Relaxed structures: I4/mmm TiGa3(112) on P42/mnm MoO2(100)

1 cell of TiGa3(112) on 2 of MoO2(100), with [11-1] along [010]; the film is strained by +2.0% and −3.7% in the plane and +0.8% along its normal. The learned potential PET-MAD placed the film on the substrate, for up to three pairs of terminations. DFT then relaxed up to 6 Å on each side of the interface, with the rest of the substrate held and the rest of the film rigid, and the same atoms of each slab alone.

The strained slab of I4/mmm TiGa3(112) alone (18 Ga and 6 Ti atoms), relaxed in r2SCAN+rVV10:
24
Lattice="0 4.912 0 -5.4114 0 0 0 0 25.6" pbc="T T F"
Ga -1.373 3.483 6.875
Ga -5.366 1.154 7.059
Ga -2.791 1.153 7.058
Ti -4.079 3.638 7.208
Ti -1.372 0.065 9.295
Ga -4.078 0.143 9.391
Ga -2.707 2.54 9.352
Ga -0.038 2.541 9.353
Ga -1.373 1.399 11.637
Ga -2.745 3.868 11.649
Ga -0.003 3.869 11.649
Ti -4.079 1.417 11.674
Ga -2.713 0.304 13.931
Ga -0.031 0.303 13.932
Ga -4.083 2.754 13.934
Ti -1.377 2.761 13.93
Ga -5.41 1.661 16.22
Ga -2.739 1.66 16.215
Ga -1.368 4.059 16.17
Ti -4.076 4.135 16.253
Ti -1.372 0.527 18.347
Ga -2.658 3.044 18.497
Ga -0.083 3.051 18.509
Ga -4.077 0.738 18.627
